Relaxed point defects in Co3Ga2Ge2 (R-3m)

Each is one defect in a periodic cell, named by the atoms that it adds and removes. Nearby atoms may have rearranged, and its site needn't be the most stable one. Unless it was free, the lattice is the bulk crystal's, which may come from another functional.

One Ga vacancy (Co33Ga21Ge22), relaxed in r2SCAN+rVV10:
76
Lattice="-7.9349 -2.2906 6.4729 -1.9837 -8.0171 -6.4729 7.9349 -6.8718 0" pbc="T T T"
Ge 1.941 -12.566 -5.509
Ge -0.095 -9.103 -5.405
Co 3.882 -13.69 -5.054
Co 1.934 -10.271 -5.027
Ga 2.006 -14.862 -3.902
Ga 3.948 -11.48 -3.905
Ga -0.035 -11.433 -3.895
Ga 1.955 -7.994 -3.898
Ga -1.986 -10.05 -2.671
Ga -3.745 -7.002 -2.68
Ga -0.23 -7.001 -2.677
Ga 0.008 -13.73 -2.569
Ga 1.987 -10.304 -2.576
Ga 5.946 -10.318 -2.577
Co -3.976 -11.447 -1.457
Co 3.971 -11.436 -1.459
Co -5.954 -8.026 -1.461
Co 1.983 -8.034 -1.456
Co 5.949 -8.015 -1.451
Co -0.016 -4.575 -1.461
Co -1.989 -14.865 -1.442
Co 0.029 -11.45 -1.45
Co -1.987 -8.017 -1.336
Ge -1.98 -12.564 -1.005
Ge 2.017 -12.613 -1.019
Ge -7.94 -9.154 -0.977
Ge -3.972 -9.164 -0.982
Ge 0.001 -9.167 -0.979
Ge 3.976 -9.153 -0.964
Ge -1.99 -5.721 -0.985
Ge 1.948 -5.747 -1.023
Ge -0.004 -2.287 -0.976
Co -3.98 -13.728 -0.01
Co -0.001 -13.729 -0.014
Co -5.948 -10.308 -0.004
Co -1.979 -10.33 0.018
Co 1.992 -10.302 0.016
Co -3.981 -6.86 0.011
Co 0.012 -6.871 0.012
Co 3.959 -6.871 -0.018
Co -1.992 -3.433 -0.002
Co 1.983 -3.439 -0.018
Ge -3.977 -11.468 0.979
Ge -0.007 -11.468 0.975
Ge -5.922 -7.994 0.964
Ge -1.978 -8.024 1.031
Ge 1.999 -8.018 0.977
Ge -3.96 -4.564 0.976
Ge -0.002 -4.614 0.964
Ge -1.988 -14.983 1.062
Ge -1.896 -1.086 1.068
Co -1.993 -12.645 1.441
Co -7.86 -9.11 1.423
Co -0.001 -2.376 1.424
Co -3.956 -9.173 1.458
Co 0.008 -9.169 1.468
Co 4.009 -9.134 1.452
Co -5.948 -5.707 1.451
Co -1.992 -5.735 1.459
Co 1.983 -5.734 1.45
Ga -1.983 -10.332 2.571
Ga 1.993 -10.301 2.572
Ga -7.934 -6.901 2.569
Ga -3.972 -6.862 2.57
Ga 0.009 -6.871 2.58
Ga -1.954 -3.419 2.575
Ga -3.975 -9.166 3.904
Ga -0.002 -9.159 3.919
Ga -5.965 -5.726 3.903
Ga -1.987 -5.71 3.91
Ga -3.964 -2.282 3.901
Co -3.984 -6.873 5.01
Co -5.952 -3.43 5.025
Ge -1.989 -8.009 5.492
Ge -3.979 -4.571 5.505
Co -0.004 -9.155 6.453
